Relaxed structures: I4/mcm Fe2B(101) on P-6m2 WC(10-10)

3 cells of Fe2B(101) on 6 of WC(10-10), with [10-1] along [2-423]; the film is strained by +2.5% and −4.4% in the plane and +1.0% along its normal. The learned potential PET-MAD placed the film on the substrate, for up to three pairs of terminations. DFT then relaxed up to 6 Å on each side of the interface, with the rest of the substrate held and the rest of the film rigid, and the same atoms of each slab alone.

The interface (21 B, 30 C, 42 Fe and 30 W atoms), relaxed in r2SCAN+rVV10:
123
Lattice="2.8329 5.8098 0 -5.6658 5.8098 0 0 0 35.84" pbc="T T F"
W -0.002 2.904 6.616
W -2.835 5.809 6.616
W -0.002 5.809 6.616
W 2.83 5.809 6.616
W -2.835 8.714 6.616
W -0.002 8.714 6.616
C -1.42 4.357 7.342
C 1.413 4.357 7.342
C -4.253 7.262 7.342
C -1.42 7.262 7.342
C 1.413 7.262 7.342
C -1.42 10.167 7.342
W -0.002 1.452 9.047
W -2.834 4.357 9.047
W -0.001 4.357 9.047
W -2.834 7.262 9.047
W -0.001 7.262 9.047
W -2.834 10.167 9.047
C -1.421 2.905 9.903
C 1.411 2.905 9.903
C -4.254 5.81 9.903
C -1.421 5.81 9.903
C 1.411 5.81 9.903
C -1.421 8.715 9.903
W 0 0 11.577
W -2.833 2.905 11.577
W 0 2.905 11.577
W -2.833 5.81 11.577
W 0 5.81 11.577
W -2.833 8.715 11.577
C -1.416 1.453 12.415
C -4.249 4.357 12.415
C -1.416 4.357 12.415
C 1.416 4.357 12.415
C -4.249 7.262 12.415
C -1.416 7.262 12.415
W 0.006 1.45 14.097
W -2.828 4.348 14.091
W 0.006 4.34 14.094
W -2.825 7.264 14.092
W 0.007 7.252 14.089
W -2.826 10.158 14.1
C -1.421 2.892 14.933
C -4.243 5.811 14.925
C -1.406 5.798 14.927
C 1.423 5.791 14.932
C -4.232 8.704 14.947
C -1.399 8.703 14.928
W -0.006 2.887 16.619
W -2.806 5.801 16.592
W 0.012 5.788 16.59
W -2.808 8.679 16.627
W 0.009 8.694 16.623
W -2.83 11.608 16.608
C -4.234 4.367 17.294
C -1.394 1.436 17.355
C -1.456 4.325 17.431
C -4.249 7.248 17.417
C -1.371 7.219 17.394
C 1.443 4.328 17.489
B 0.416 4.552 18.761
B -4.331 6.417 18.795
Fe -3.129 4.593 18.853
Fe -4.206 8.537 18.931
Fe 0.511 6.677 18.954
Fe -1.189 3.112 19.148
Fe -2.162 7.042 19.199
Fe -3.052 10.833 19.216
B -0.425 8.452 19.353
Fe -0.056 1.351 20.41
Fe -0.986 5.233 20.38
Fe -1.994 9.119 20.463
B -2.631 3.802 20.741
B 1.18 5.799 20.789
B -3.58 7.749 20.795
Fe -3.697 5.644 20.899
Fe 1.018 3.733 20.965
Fe 0.09 7.548 21.092
Fe -1.057 3.172 22.049
Fe -2.037 7.033 22.055
Fe -2.943 10.919 22.058
B -2.119 4.961 22.277
B 1.691 6.907 22.339
B -3.07 8.847 22.329
Fe 0.023 5.499 22.609
Fe -4.69 7.432 22.611
Fe -0.909 9.376 22.617
Fe 1.083 3.721 23.712
Fe -3.632 5.654 23.708
Fe 0.142 7.59 23.727
B -0.56 2.293 23.967
B -1.504 6.166 23.967
B -2.448 10.039 23.967
Fe -1.562 4.105 24.239
Fe 2.215 6.041 24.239
Fe -2.507 7.978 24.239
Fe 0.078 5.541 25.336
Fe -4.643 7.478 25.336
Fe -0.866 9.414 25.336
B 0.02 3.48 25.608
B -4.702 5.417 25.608
B -0.925 7.354 25.608
Fe -1.616 2.066 25.881
Fe -2.56 5.94 25.881
Fe -3.505 9.813 25.881
Fe -1.543 4.146 26.977
Fe 2.235 6.082 26.977
Fe -2.487 8.019 26.977
B 0.599 4.668 27.249
B -4.123 6.605 27.249
B -0.346 8.541 27.249
Fe 0.54 2.607 27.521
Fe -4.181 4.544 27.521
Fe -0.404 6.48 27.521
Fe -1.596 2.107 28.618
Fe -2.541 5.98 28.618
Fe -3.485 9.853 28.618
B -2.599 3.919 28.89
B 1.178 5.856 28.89
B -3.544 7.792 28.89
Fe -0.458 4.442 29.163
Fe -5.179 6.379 29.163
Fe -1.402 8.315 29.163

The strained slab of I4/mcm Fe2B(101) alone (21 B and 42 Fe atoms), relaxed in r2SCAN+rVV10:
63
Lattice="2.8329 5.8098 0 -5.6658 5.8098 0 0 0 24" pbc="T T F"
Fe -3.182 4.725 6.871
Fe 0.595 6.662 6.871
Fe -4.127 8.598 6.871
Fe -1.125 3.158 7.27
B 0.578 4.612 7.262
B -4.143 6.548 7.262
Fe -2.07 7.031 7.27
B -0.366 8.485 7.262
Fe -3.014 10.904 7.27
Fe -0.108 1.354 8.431
Fe -1.052 5.227 8.431
Fe -1.997 9.1 8.431
B -2.645 3.756 8.73
B 1.132 5.693 8.73
B -3.59 7.63 8.73
Fe 1.068 3.63 9.051
Fe -3.654 5.567 9.051
Fe 0.124 7.503 9.051
Fe -1.062 3.162 10.083
Fe -2.006 7.035 10.083
Fe -2.951 10.908 10.083
B -2.071 4.972 10.389
B 1.706 6.909 10.389
B -3.016 8.846 10.389
Fe 0.061 5.479 10.627
Fe -4.661 7.416 10.627
Fe -0.884 9.352 10.627
Fe 1.092 3.693 11.754
Fe -3.63 5.629 11.754
Fe 0.147 7.566 11.754
B -0.549 2.266 12
B -1.493 6.139 12
B -2.437 10.012 12
Fe -1.552 4.078 12.272
Fe 2.225 6.015 12.272
Fe -2.496 7.951 12.272
Fe 0.089 5.514 13.369
Fe -4.633 7.451 13.369
Fe -0.855 9.388 13.369
B 0.03 3.453 13.641
B -4.691 5.39 13.641
B -0.914 7.327 13.641
Fe -1.605 2.039 13.913
Fe -2.55 5.913 13.913
Fe -3.494 9.786 13.913
Fe -1.532 4.119 15.01
Fe 2.245 6.055 15.01
Fe -2.476 7.992 15.01
B 0.609 4.641 15.282
B -4.112 6.578 15.282
B -0.335 8.514 15.282
Fe 0.551 2.58 15.555
Fe -4.171 4.517 15.555
Fe -0.393 6.454 15.555
Fe -1.586 2.08 16.651
Fe -2.53 5.953 16.651
Fe -3.474 9.826 16.651
B -2.589 3.892 16.923
B 1.189 5.829 16.923
B -3.533 7.766 16.923
Fe -0.447 4.415 17.196
Fe -5.169 6.352 17.196
Fe -1.391 8.288 17.196
